Relaxed structures from a DFT study of interstitial F in amorphous In-Ga-Zn oxide (In:Ga:Zn = 10:1:1)

They can include metastable forms and reference structures, such as a clean host or a free molecule. Learned potentials proposed many of the starting structures, and made any amorphous part.

A periodic cell (FGa6In60O105Zn6, charge -1), relaxed in r2SCAN:
178
Lattice="13.3438 0 0 0 13.3438 0 0 0 13.3438" pbc="T T T"
O 6.019 0.911 0.209
O 3.363 1.7 0.209
In 8.272 7.081 0.156
In 11.859 1.528 0.269
O 0.379 2.573 0.306
O 4.179 5.91 0.282
O 6.53 9.088 0.404
O 6.939 5.504 0.535
O 9.33 9.011 0.484
Ga 11.201 9.34 0.452
In 3.407 3.86 0.565
O 1.134 10.4 0.734
O 4.187 11.748 0.743
O 8.083 12.114 0.714
F 1.53 12.896 0.711
O 11.508 11.158 0.799
O 12.847 5.109 1.096
In 6.654 2.944 1.156
Ga 1.818 8.777 1.216
O 10.672 2.943 1.262
In 5.254 10.207 1.632
In 11.127 6.064 1.678
O 11.72 8.123 1.706
O 3.59 8.914 1.676
In 9.985 12.49 1.694
In 4.73 0.181 1.78
Zn 0.285 3.541 1.928
In 0.033 11.794 1.935
In 5.34 5.866 2.002
O 11.975 0.192 2.094
O 5.048 3.788 2.15
O 9.071 6.871 2.215
O 2.165 4.181 2.295
O 6.288 1.331 2.85
In 9.287 8.856 2.778
O 1.359 8.078 2.893
O 5.864 11.905 2.936
O 9.159 0.518 3.048
In 9.728 2.538 3.025
O 7.896 3.58 3.007
O 9.427 10.895 2.969
O 3.293 0.991 3.063
O 10.505 4.784 3.333
In 1.69 5.981 3.385
O 3.81 6.43 3.353
O 12.634 10.432 3.454
O 6.641 6.263 3.563
O 5.46 9.117 3.642
O 0.239 2.739 3.678
In 12.746 8.322 3.708
In 8.563 5.469 3.821
O 12.989 6.143 3.83
In 3.299 8.722 3.771
O 0.74 12.735 3.768
In 2.543 2.829 3.933
In 7.422 13.11 3.866
In 12.48 0.818 4.131
O 3.19 10.8 4.167
In 6.273 2.843 4.318
O 10.737 8.449 4.32
In 12.218 4.244 4.446
Zn 10.7 10.8 4.382
Ga 6.489 7.845 4.473
In 2.748 12.931 4.465
O 8.082 8.705 4.612
O 11.018 2.371 4.68
In 5.294 10.958 4.779
O 4.399 3.534 4.88
O 11.564 12.378 5.138
O 1.998 4.789 5.208
In 0.099 11.247 5.319
In 4.023 5.731 5.378
O 2.786 7.508 5.377
O 7.146 1.173 5.548
O 7.12 11.758 5.585
O 2.529 1.633 5.684
O 8.924 6.301 5.741
Ga 9.529 8.219 5.744
O 0.253 9.102 5.687
O 7.41 3.926 5.839
O 4.444 12.678 5.771
O 5.721 7.115 5.978
O 9.857 10.255 6.149
O 12.951 1.106 6.22
O 1.721 12.242 6.287
O 12.331 4.46 6.501
O 4.683 9.928 6.531
Zn 0.846 5.168 6.774
In 3.838 2.855 6.892
In 11.419 2.201 6.957
In 8.322 2.253 6.954
In 6.942 5.632 6.952
In 1.885 8.268 6.994
In 10.772 12.16 7.13
In 5.977 13.296 7.051
O 9.875 0.7 7.153
In 1.318 0.799 7.212
O 4.649 4.831 7.197
O 10.561 7.705 7.198
In 8.056 10.669 7.19
In 3.354 11.343 7.248
In 10.467 5.578 7.302
In 12.258 8.798 7.34
O 12.525 11.002 7.369
O 9.967 3.524 7.602
O 0.267 7.065 7.564
O 5.486 1.895 7.675
In 5.402 8.51 7.827
O 7.54 8.8 7.898
O 1.969 10.026 8.226
O 3.443 7.704 8.299
O 2.556 2.01 8.427
O 8.534 5.666 8.446
O 6.997 12.035 8.422
O 1.895 5.028 8.486
O 4.342 12.596 8.565
O 6.078 6.666 8.679
O 9.648 11.149 8.704
O 7.816 2.556 8.947
O 12.175 1.895 8.994
In 4.033 5.826 9.015
O 1.178 12.949 9.021
O 11.545 5.558 9.118
In 0.282 10.99 9.262
O 12.456 9.118 9.434
In 0.253 6.109 9.499
In 7.879 7.428 9.546
In 5.784 2.732 9.589
Ga 8.356 4.192 9.587
O 4.892 9.662 9.616
In 3.066 0.301 9.905
In 11.51 3.594 9.937
Zn 8.541 12.123 9.944
O 4.099 3.975 9.969
In 2.905 9.12 10.019
In 2.111 3.43 10.054
O 12.038 12.092 10.149
In 10.575 9.758 10.155
In 5.613 11.734 10.184
In 13.129 0.632 10.324
O 0.189 4.114 10.411
O 9.682 7.906 10.404
O 6.774 4.393 10.482
O 1.658 7.416 10.487
O 4.822 1.249 10.661
O 9.704 4.447 10.777
O 1.677 1.522 11.012
Zn 10.717 6.37 10.964
O 4.487 6.732 10.996
O 1.306 10.262 11.033
O 7.318 13.104 10.96
O 6.829 10.31 11.214
O 3.689 12.083 11.183
O 12.593 6.473 11.487
O 9.591 11.089 11.481
O 7.164 7.236 11.619
In 0.157 8.464 11.629
In 5.563 8.701 11.69
O 11.582 3.085 12.02
In 5.814 5.383 12.023
O 3.559 9.107 12.135
O 11.77 9.493 12.07
In 11.403 12.008 12.158
O 12.902 0.172 12.344
O 2.122 4.623 12.295
In 2.791 6.707 12.26
Ga 4.804 1.672 12.401
In 13.315 4.52 12.501
O 5.25 3.447 12.736
In 2.7 11.077 12.722
In 8.002 0.441 12.776
In 9.758 3.798 12.852
In 8.043 10.451 12.867
Zn 1.553 1.208 12.977
O 10.183 0.232 13.084
O 8.167 2.532 13.144
O 10.027 5.884 13.125
O 1.239 7.635 13.282

A periodic cell (FGa6In60O105Zn6, charge -1), relaxed in HSE06:
178
Lattice="13.3438 0 0 0 13.3438 0 0 0 13.3438" pbc="T T T"
In 8.292 7.085 0.133
O 5.998 0.925 0.229
O 3.344 1.75 0.2
In 11.847 1.534 0.275
O 0.353 2.575 0.309
O 4.175 5.923 0.3
O 6.509 9.147 0.394
Ga 11.19 9.348 0.435
O 6.928 5.568 0.522
O 9.318 9.009 0.459
In 3.414 3.885 0.573
O 8.091 12.12 0.701
F 1.475 12.929 0.694
O 1.18 10.425 0.751
O 11.516 11.165 0.766
O 4.183 11.758 0.765
O 12.836 5.111 1.088
In 6.643 2.921 1.18
Ga 1.835 8.79 1.224
O 10.64 2.92 1.263
In 5.25 10.223 1.649
In 11.129 6.067 1.658
O 11.688 8.134 1.707
O 3.601 8.927 1.698
In 9.982 12.49 1.691
In 4.744 0.173 1.803
Zn 0.309 3.553 1.923
In 0.033 11.796 1.937
In 5.343 5.873 2.006
O 11.968 0.182 2.103
O 5.066 3.806 2.145
O 9.091 6.874 2.195
O 2.182 4.18 2.314
In 9.332 8.839 2.765
O 6.285 1.346 2.876
O 1.376 8.071 2.893
O 9.486 10.865 2.931
In 9.724 2.515 3.028
O 7.91 3.577 3.041
O 5.868 11.917 2.956
O 9.136 0.501 3.052
O 3.302 0.972 3.072
O 10.52 4.798 3.315
In 1.707 5.978 3.396
O 3.82 6.428 3.372
O 6.667 6.279 3.531
O 12.675 10.423 3.45
O 0.242 2.752 3.677
In 12.765 8.318 3.704
O 5.47 9.127 3.661
In 8.583 5.484 3.788
O 13.015 6.143 3.828
In 3.312 8.725 3.779
O 0.742 12.735 3.773
In 2.552 2.818 3.933
In 7.407 13.129 3.897
In 12.495 0.818 4.133
O 3.212 10.798 4.175
In 6.281 2.853 4.344
O 10.765 8.473 4.323
In 12.213 4.244 4.432
Zn 10.709 10.787 4.385
Ga 6.505 7.842 4.463
In 2.751 12.913 4.463
O 8.111 8.676 4.582
O 11.03 2.358 4.653
In 5.298 10.959 4.795
O 4.399 3.523 4.877
O 11.581 12.364 5.148
O 2.009 4.809 5.212
In 0.099 11.235 5.321
In 4.018 5.736 5.389
O 2.821 7.538 5.397
O 7.136 1.172 5.577
O 7.116 11.757 5.592
O 2.533 1.63 5.676
O 8.93 6.281 5.722
Ga 9.546 8.206 5.725
O 0.253 9.097 5.697
O 4.439 12.669 5.787
O 7.367 3.908 5.885
O 5.743 7.101 5.965
O 12.964 1.137 6.218
O 9.828 10.257 6.154
O 1.724 12.227 6.28
O 12.316 4.488 6.471
O 4.703 9.94 6.555
Zn 0.831 5.172 6.767
In 3.836 2.85 6.881
In 6.963 5.641 6.94
In 8.32 2.249 6.964
In 11.406 2.173 6.959
In 1.887 8.261 7.004
O 9.88 0.678 7.148
In 10.761 12.13 7.122
In 5.958 13.293 7.066
In 1.325 0.779 7.191
O 4.606 4.827 7.195
O 10.586 7.68 7.16
In 8.044 10.669 7.206
In 3.353 11.334 7.25
In 10.474 5.559 7.297
In 12.264 8.786 7.344
O 12.519 10.99 7.369
O 9.961 3.51 7.531
O 0.278 7.076 7.588
O 5.447 1.874 7.697
In 5.391 8.501 7.832
O 7.515 8.814 7.917
O 1.979 10.014 8.224
O 3.444 7.689 8.306
O 2.543 1.994 8.402
O 8.536 5.663 8.446
O 6.982 12.038 8.424
O 1.866 5.017 8.487
O 4.325 12.575 8.578
O 6.082 6.656 8.66
O 9.642 11.143 8.709
O 7.79 2.578 8.936
O 12.143 1.894 9.01
In 4.04 5.82 9.018
O 1.177 12.941 9.007
O 11.555 5.52 9.111
In 0.284 10.976 9.258
O 12.442 9.128 9.421
In 0.26 6.094 9.507
In 7.873 7.433 9.533
In 5.762 2.737 9.588
Ga 8.331 4.201 9.597
O 4.886 9.642 9.627
In 3.066 0.294 9.907
O 4.068 3.968 9.948
In 2.093 3.405 9.998
In 11.521 3.587 9.969
In 2.906 9.104 10.024
Zn 8.531 12.114 9.955
In 10.579 9.756 10.165
In 5.603 11.719 10.182
O 12.058 12.075 10.162
In 13.128 0.616 10.298
O 0.201 4.101 10.431
O 9.685 7.902 10.362
O 6.749 4.394 10.486
O 1.664 7.406 10.495
O 4.8 1.276 10.676
O 9.695 4.419 10.769
Zn 10.726 6.368 10.926
O 1.67 1.511 10.983
O 4.484 6.717 11.009
O 1.315 10.242 11.016
O 7.317 13.106 10.977
O 6.827 10.326 11.212
O 3.697 12.092 11.193
O 12.601 6.467 11.466
O 9.601 11.082 11.485
O 7.167 7.267 11.603
In 0.168 8.457 11.624
In 5.57 8.717 11.697
O 11.572 3.116 12.042
In 5.817 5.396 12.035
O 3.577 9.12 12.131
O 11.772 9.446 12.062
In 11.383 12.041 12.152
O 12.851 0.216 12.309
O 2.108 4.648 12.346
In 2.79 6.696 12.266
Ga 4.792 1.7 12.414
In 13.318 4.52 12.507
In 2.73 11.068 12.722
In 7.987 0.449 12.784
O 5.258 3.466 12.751
In 9.747 3.791 12.856
In 8.034 10.464 12.864
Zn 1.545 1.24 12.961
O 10.168 0.241 13.096
O 10.017 5.867 13.123
O 8.153 2.535 13.17
O 1.262 7.669 13.274
